Relaxed point defects in AuRb5Se2 (I4/mcm)

Each is one defect in a periodic cell, named by the atoms that it adds and removes. Nearby atoms may have rearranged, and its site needn't be the most stable one. Unless it was free, the lattice is the bulk crystal's, which may come from another functional.

Au in place of one Rb atom (Au7Rb29Se12, charge -1, atomic moments summing to 0.5 μB), relaxed in r2SCAN+rVV10:
48
Lattice="0 13.2212 0 -13.2212 0 0 -6.6106 6.6106 9.6081" pbc="T T T"
Rb -2.851 1.355 0.003
Rb -3.794 7.782 0.002
Se -4.564 11.083 0.007
Au -13.24 13.124 1.348
Au -6.718 6.581 1.418
Rb -13.169 6.428 1.608
Rb -6.472 13.2 1.603
Rb -10.359 14.673 2.749
Rb -14.282 3.088 2.882
Rb -11.975 10.194 3.032
Rb -2.951 11.993 3.003
Se -8.68 11.212 3.128
Se -15.275 8.656 3.15
Se -4.475 15.344 3.202
Rb -9.357 7.761 3.344
Rb -5.493 9.393 3.257
Rb -7.686 3.847 3.363
Rb -3.813 5.54 3.365
Se -11.049 4.702 3.514
Au -13.193 13.245 4.079
Rb -6.681 13.328 4.749
Rb -13.282 6.732 4.84
Au -6.587 6.609 5.539
Se -4.457 11.29 6.078
Rb -10.417 12.147 6.23
Rb -15.971 14.363 6.242
Rb -14.303 10.429 6.259
Rb -12.088 15.997 6.303
Se -15.286 4.583 6.434
Se -11.085 8.727 6.409
Se -8.666 15.266 6.443
Rb -9.594 5.385 6.617
Rb -5.365 16.785 6.564
Rb -7.678 9.681 6.715
Rb -16.985 8.044 6.825
Rb -13.095 6.55 7.984
Rb -6.562 13.051 7.984
Au -13.31 13.186 8.144
Au -6.634 6.484 8.268
Se -15.012 8.672 9.579
Au -19.091 8.906 9.586
Rb -12.07 10.34 9.604
Se -8.921 11.383 9.596
Rb -16.617 11.603 9.586
Se -17.755 15.172 9.604
Rb -14.449 16.106 9.59
Rb -7.818 16.691 9.602
Rb -16.848 18.705 9.593

Se in place of one Rb atom (Au6Rb29Se13, charge +1), relaxed in r2SCAN+rVV10:
48
Lattice="0 13.2212 0 -13.2212 0 0 -6.6106 6.6106 9.6081" pbc="T T T"
Rb -5.442 3.699 0.068
Rb -9.594 5.465 0.116
Se -11.232 8.681 0.147
Rb -10.291 12.058 0.06
Rb -11.995 2.97 0.156
Se -1.914 5.046 0.615
Se -14.07 7.148 1.459
Rb -6.633 13.216 1.535
Au -6.616 6.605 1.568
Au -13.222 13.214 1.629
Se -2.146 8.507 3.016
Rb -5.526 9.543 3.065
Rb -2.927 12.068 3.136
Se -4.46 15.247 3.113
Rb -7.711 3.614 3.201
Se -11.008 4.409 3.249
Rb -9.613 7.689 3.154
Rb -12.009 10.252 3.204
Se -8.659 11.119 3.175
Rb -10.236 14.337 3.198
Rb -14.279 2.96 3.316
Rb -3.749 5.357 3.438
Rb -13.072 6.523 4.525
Au -6.615 6.591 4.47
Au -13.217 13.163 4.538
Rb -6.56 13.209 4.785
Rb -7.692 9.357 6.205
Se -4.489 11.064 6.272
Rb -10.385 12.104 6.294
Rb -16.03 14.338 6.336
Se -15.276 4.522 6.4
Rb -9.389 5.411 6.377
Se -8.601 15.209 6.437
Rb -12.015 16.039 6.378
Rb -17.024 7.707 6.516
Se -11.089 8.729 6.456
Rb -14.328 10.388 6.54
Rb -5.458 16.992 6.469
Rb -13.209 6.609 7.859
Rb -6.44 13.169 8.068
Au -6.613 6.669 8.329
Au -13.248 13.2 8.259
Rb -10.396 14.5 9.451
Rb -7.779 16.893 9.516
Rb -9.566 7.698 9.595
Se -15.265 8.685 9.568
Rb -14.431 16.141 9.56
Se -11.157 17.79 9.575

Se in place of one Rb atom (Au6Rb29Se13, charge +3), relaxed in r2SCAN+rVV10:
48
Lattice="0 13.2212 0 -13.2212 0 0 -6.6106 6.6106 9.6081" pbc="T T T"
Se -8.456 2.072 0.012
Rb -5.458 3.702 0.033
Rb -10.545 4.51 0.005
Rb -3.682 7.971 0.038
Se -11.271 8.703 0.005
Rb -7.888 9.644 0.063
Rb -13.193 6.448 1.598
Au -6.614 6.692 1.63
Rb -6.506 13.211 1.604
Au -13.225 13.483 2.2
Rb -9.624 7.802 3.008
Se -15.276 8.662 3.047
Se -4.466 2.27 3.096
Rb -7.766 3.754 3.114
Rb -5.383 9.685 3.127
Se -8.747 11.298 3.11
Rb -10.209 14.61 3.07
Rb -12.061 10.275 3.165
Rb -2.968 12.126 3.163
Rb -14.356 3.116 3.484
Se -11.152 4.656 3.499
Rb -3.659 5.578 3.577
Au -6.637 6.727 4.358
Rb -6.609 13.472 4.738
Au -13.27 13.311 4.834
Rb -13.227 6.855 4.867
Rb -7.774 9.758 6.042
Se -4.483 11.318 6.102
Rb -10.369 12.215 6.097
Rb -9.599 5.442 6.385
Rb -5.424 16.857 6.397
Se -15.322 4.641 6.507
Se -11.111 8.9 6.494
Rb -14.348 10.459 6.536
Rb -12.061 16.186 6.546
Rb -16.804 8.049 6.557
Se -8.681 15.24 6.574
Rb -16.122 14.401 6.664
Au -6.643 6.851 7.007
Rb -13.128 6.6 7.996
Rb -6.551 13.049 7.992
Au -13.255 13.273 8.443
Se -19.584 7.685 9.456
Rb -9.784 7.685 9.553
Se -7.275 9.883 9.553
Rb -7.73 17.026 9.571
Se -11.127 17.754 9.595
Rb -16.861 18.793 9.59

Se in place of one Rb atom (Au6Rb29Se13, charge -1), loosely relaxed in r2SCAN+rVV10:
48
Lattice="0 13.2212 0 -13.2212 0 0 -6.6106 6.6106 9.6081" pbc="T T T"
Se -8.613 2.006 0.021
Se -4.512 11.126 0.001
Rb -12.041 2.942 0.051
Rb -5.426 3.628 0.061
Rb -9.572 5.448 0.057
Rb -10.227 12.052 0.069
Au -6.591 6.6 1.552
Au -13.189 13.184 1.575
Rb -6.575 13.191 1.663
Se -1.356 7.792 1.968
Rb -14.352 2.991 3.033
Se -11.017 4.411 3.126
Rb -3.597 5.478 3.088
Rb -9.573 7.756 3.055
Rb -5.54 9.554 3.15
Rb -12.151 10.135 3.056
Rb -7.707 3.625 3.189
Se -8.655 11.142 3.243
Rb -2.95 12.209 3.17
Rb -10.223 14.316 3.207
Se -4.54 15.274 3.24
Se -15.504 8.974 3.828
Rb -13.087 6.501 4.457
Au -6.564 6.587 4.472
Au -13.192 13.182 4.486
Rb -6.558 13.169 5.095
Se -15.192 4.534 6.26
Rb -9.398 5.417 6.282
Se -11.128 8.58 6.276
Rb -10.363 11.941 6.338
Rb -12.034 16.026 6.253
Rb -7.721 9.396 6.396
Rb -16.013 14.357 6.394
Se -8.618 15.249 6.442
Rb -5.348 16.981 6.367
Se -17.692 11.106 6.504
Rb -17.012 7.665 6.584
Rb -14.26 10.389 6.63
Rb -13.19 6.578 7.869
Au -13.244 13.185 8.236
Au -6.571 6.597 8.264
Rb -6.59 13.22 8.745
Rb -10.365 14.318 9.292
Rb -7.72 16.928 9.391
Rb -9.549 7.672 9.505
Se -8.761 10.922 9.461
Se -17.53 15.391 9.486
Rb -14.281 16.174 9.507

Se in place of one Rb atom (Au6Rb29Se13, charge -3), relaxed in r2SCAN+rVV10:
48
Lattice="0 13.2212 0 -13.2212 0 0 -6.6106 6.6106 9.6081" pbc="T T T"
Rb -10.025 4.916 0.003
Rb -3.844 7.848 0.007
Se -11.145 8.489 0.005
Rb -1.17 10.069 0.01
Se -4.56 11.088 0.006
Au -6.747 6.575 1.43
Au -13.243 12.995 1.404
Rb -13.181 6.341 1.615
Rb -6.427 13.183 1.621
Rb -10.51 14.734 2.606
Rb -14.225 3.014 2.818
Rb -11.966 10.213 3.042
Rb -2.894 12.021 2.963
Se -15.257 8.647 3.132
Se -8.652 11.208 3.108
Se -4.465 15.358 3.202
Rb -5.469 9.373 3.273
Rb -7.684 3.853 3.378
Rb -3.817 5.554 3.377
Rb -9.325 7.766 3.384
Se -11.036 4.738 3.592
Au -13.171 13.255 4.24
Rb -6.692 13.352 4.749
Rb -13.3 6.75 4.858
Au -6.554 6.641 5.379
Se -4.41 11.353 6.002
Rb -14.295 10.472 6.23
Rb -10.423 12.171 6.232
Rb -15.935 14.391 6.221
Rb -12.068 15.986 6.307
Se -11.081 8.748 6.408
Se -15.272 4.606 6.486
Se -8.634 15.248 6.483
Rb -9.507 5.388 6.64
Rb -5.371 16.828 6.58
Rb -7.621 9.632 6.765
Rb -17.11 8.125 6.982
Rb -13.042 6.557 7.986
Rb -6.545 12.936 7.998
Au -6.662 6.416 8.212
Au -13.313 13.207 8.15
Rb -9.327 8.04 9.602
Se -14.912 8.657 9.605
Se -19.103 9.034 9.586
Rb -12.077 10.362 9.602
Se -9.057 11.517 9.602
Rb -14.478 16.092 9.6
Rb -16.902 18.74 9.6

Se in place of one Rb atom (Au6Rb29Se13, charge -2, atomic moments summing to 0.5 μB), relaxed in r2SCAN+rVV10:
48
Lattice="0 13.2212 0 -13.2212 0 0 -6.6106 6.6106 9.6081" pbc="T T T"
Rb -2.809 1.384 0.002
Rb -10.032 4.935 0.03
Se -11.138 8.546 0.001
Rb -1.2 10.083 0.008
Se -4.563 11.086 0.012
Se -12.474 2.188 0.136
Au -6.769 6.571 1.341
Au -13.191 13.222 1.388
Rb -13.163 6.419 1.617
Rb -6.444 13.201 1.607
Rb -10.351 14.734 2.753
Rb -14.263 3.11 2.879
Rb -11.956 10.208 3.026
Rb -2.932 12.011 2.988
Se -15.267 8.669 3.134
Se -8.664 11.219 3.092
Se -4.468 15.352 3.206
Rb -5.495 9.373 3.281
Rb -7.651 3.882 3.371
Rb -3.816 5.566 3.365
Rb -9.303 7.778 3.402
Se -11.036 4.753 3.56
Au -13.183 13.233 4.149
Rb -6.682 13.316 4.744
Rb -13.292 6.767 4.853
Au -6.559 6.629 5.403
Se -4.454 11.311 6.099
Rb -14.319 10.427 6.233
Rb -10.395 12.135 6.211
Rb -15.965 14.375 6.217
Rb -12.087 16.001 6.291
Se -11.069 8.742 6.412
Se -8.674 15.249 6.422
Se -15.269 4.6 6.454
Rb -9.552 5.376 6.61
Rb -5.363 16.798 6.552
Rb -7.598 9.611 6.868
Rb -17.092 8.061 6.983
Rb -13.052 6.553 7.982
Rb -6.576 13.083 7.986
Au -13.304 13.197 8.065
Au -6.707 6.308 8.195
Se -14.915 8.685 9.59
Rb -12.045 10.372 9.575
Se -8.97 11.482 9.595
Rb -10.449 14.433 9.598
Rb -14.463 16.107 9.58
Rb -16.874 18.736 9.607

Se in place of one Au atom (Au5Rb30Se13, charge +1), loosely relaxed in r2SCAN+rVV10:
48
Lattice="0 13.2212 0 -13.2212 0 0 -6.6106 6.6106 9.6081" pbc="T T T"
Se -8.647 2.084 0.035
Se -2.085 4.573 0.033
Se -11.138 8.651 0.037
Se -4.571 11.137 0.035
Rb -5.431 3.661 0.132
Rb -9.563 5.432 0.123
Rb -7.789 9.558 0.139
Se -13.225 13.216 0.071
Rb -3.666 7.788 0.152
Rb -13.223 6.608 1.621
Rb -6.606 13.225 1.622
Au -6.608 6.622 1.728
Rb -14.315 2.748 3.169
Rb -7.841 3.597 3.233
Se -11.182 4.51 3.226
Rb -3.589 5.375 3.248
Rb -9.626 7.84 3.243
Se -15.261 8.716 3.231
Rb -12.118 10.476 3.152
Se -8.712 11.181 3.226
Rb -2.742 12.122 3.156
Rb -10.472 14.321 3.165
Se -4.506 15.26 3.231
Rb -5.377 9.637 3.257
Au -6.602 6.614 4.489
Rb -13.217 6.615 4.809
Rb -6.609 13.216 4.808
Au -13.22 13.229 5.592
Se -15.267 4.519 6.383
Rb -9.609 5.409 6.351
Rb -16.837 7.811 6.368
Se -11.177 8.704 6.391
Rb -7.817 9.609 6.366
Se -4.518 11.176 6.394
Se -8.703 15.266 6.378
Rb -5.414 16.838 6.356
Rb -14.387 10.258 6.531
Rb -10.259 12.057 6.542
Rb -16.186 14.392 6.54
Rb -12.053 16.184 6.553
Au -6.616 6.611 7.165
Rb -13.224 6.607 8.015
Rb -6.614 13.228 8.015
Au -13.221 13.213 8.478
Rb -9.668 7.816 9.502
Rb -18.629 9.662 9.504
Rb -7.819 16.769 9.492
Rb -16.774 18.626 9.499

Au in place of one Se atom (Au17Rb80Se31, charge +1), relaxed in r2SCAN+rVV10:
128
Lattice="13.2212 0 -12.8107 0 -13.2212 -12.8107 0 13.2212 -12.8107" pbc="T T T"
Au 13.212 -0.013 -36.833
Au 13.216 0.001 -33.642
Rb 12.031 -2.892 -32.066
Rb 10.306 1.164 -32.033
Au 13.207 0.015 -30.464
Rb 13.214 -6.616 -30.431
Rb 6.62 0.005 -30.428
Rb 13.216 6.604 -30.426
Se 11.193 -4.529 -28.775
Rb 7.78 -3.725 -28.817
Rb 10.304 -1.152 -28.848
Se 8.675 2.061 -28.816
Rb 12.042 2.891 -28.828
Rb 9.501 5.432 -28.818
Au 13.219 -0.027 -27.252
Rb 13.189 -6.645 -27.216
Rb 6.6 -0.013 -27.225
Rb 13.218 6.602 -27.224
Se 11.144 -8.687 -25.623
Rb 9.475 -5.461 -25.621
Rb 5.429 -3.728 -25.622
Rb 11.949 -2.836 -25.621
Se 8.661 -2.076 -25.621
Rb 2.886 -1.184 -25.622
Rb 10.325 1.163 -25.619
Se 4.535 2.049 -25.622
Rb 7.781 3.698 -25.621
Se 11.147 4.531 -25.622
Rb 9.514 7.763 -25.621
Rb 12.052 10.313 -25.621
Au 6.599 -6.622 -24.021
Rb 13.183 -6.645 -24.028
Rb 6.601 -0.011 -24.018
Au 6.579 6.613 -24.027
Rb 13.216 6.6 -24.021
Se 11.192 -4.53 -22.466
Se 2.079 4.581 -22.471
Se 8.663 -11.169 -22.403
Rb 12.035 -10.345 -22.416
Rb 9.486 -7.797 -22.413
Rb 3.709 -5.449 -22.425
Rb 7.78 -3.725 -22.426
Rb 1.164 -2.905 -22.428
Se 4.539 -2.075 -22.408
Rb 10.304 -1.153 -22.393
Rb 2.889 1.17 -22.429
Se 8.675 2.061 -22.424
Rb 12.043 2.891 -22.415
Rb 5.46 3.696 -22.403
Rb 9.501 5.432 -22.426
Se 11.152 8.673 -22.414
Rb 7.793 9.485 -22.403
Rb 10.321 12.044 -22.424
Au 6.613 -6.617 -20.822
Rb 13.217 -6.617 -20.814
Rb 6.617 0.003 -20.815
Au 13.202 0.018 -20.779
Au 6.634 6.59 -20.797
Rb 13.218 6.606 -20.819
Rb 2.892 -1.165 -19.253
Rb 7.776 -9.524 -19.213
Se 11.147 -8.687 -19.231
Rb 3.722 -7.802 -19.25
Rb 9.514 -5.458 -19.22
Se 2.068 -4.544 -19.216
Rb 5.449 -3.721 -19.247
Rb 12.03 -2.893 -19.175
Se 8.666 -2.082 -19.213
Rb 10.307 1.165 -19.208
Se 4.53 2.055 -19.219
Rb 1.155 2.904 -19.227
Rb 7.776 3.697 -19.217
Se 11.147 4.536 -19.204
Rb 3.722 5.42 -19.184
Rb 9.513 7.764 -19.214
Se 2.068 8.676 -19.215
Rb 5.449 9.498 -19.188
Se 8.665 11.139 -19.219
Au 6.629 -6.625 -17.635
Rb 6.565 -0.045 -17.601
Au 6.608 6.608 -17.61
Rb 3.76 -5.481 -16.139
Rb 1.131 -2.854 -16.145
Rb 2.889 -12.052 -16.003
Rb 5.459 -9.525 -16.03
Se 2.08 -8.64 -15.966
Se 11.152 -4.549 -16.018
Rb 7.794 -3.736 -16.031
Rb 10.321 -1.177 -16.008
Rb 2.878 1.182 -16.038
Se 8.664 2.053 -16.028
Rb 12.035 2.877 -16.018
Rb 5.436 3.711 -16.012
Se 2.064 4.538 -16.022
Rb 9.487 5.425 -16.02
Rb 3.709 7.772 -16.006
Rb 1.164 10.316 -16.002
Se 4.539 11.146 -16.027
Se 4.49 -2.12 -15.912
Au 6.584 -6.612 -14.405
Rb 6.614 0.004 -14.409
Au 13.207 -0.008 -14.409
Au 6.604 6.595 -14.411
Rb 1.148 -10.36 -12.811
Rb 3.764 -7.888 -12.812
Au 2.113 -4.505 -12.809
Rb 5.569 -3.682 -12.812
Se 8.686 -2.074 -12.811
Rb 2.915 -1.037 -12.811
Rb 10.314 1.153 -12.81
Se 4.536 2.073 -12.811
Rb 1.148 2.89 -12.81
Rb 7.764 3.704 -12.81
Rb 3.703 5.438 -12.811
Se 2.064 8.67 -12.81
Au 0.004 -0.034 -11.178
Rb 6.615 0.004 -11.213
Se 4.489 -2.121 -9.712
Rb 2.878 1.181 -9.582
Rb 5.436 3.71 -9.61
Se 2.064 4.537 -9.6
Rb 3.76 -5.482 -9.482
Rb 1.131 -2.855 -9.473
Rb 6.562 -0.048 -8.021
Rb 2.891 -1.165 -6.368
Se 4.53 2.053 -6.403
Rb 1.156 2.903 -6.395
Au -0.001 -0.004 -4.789
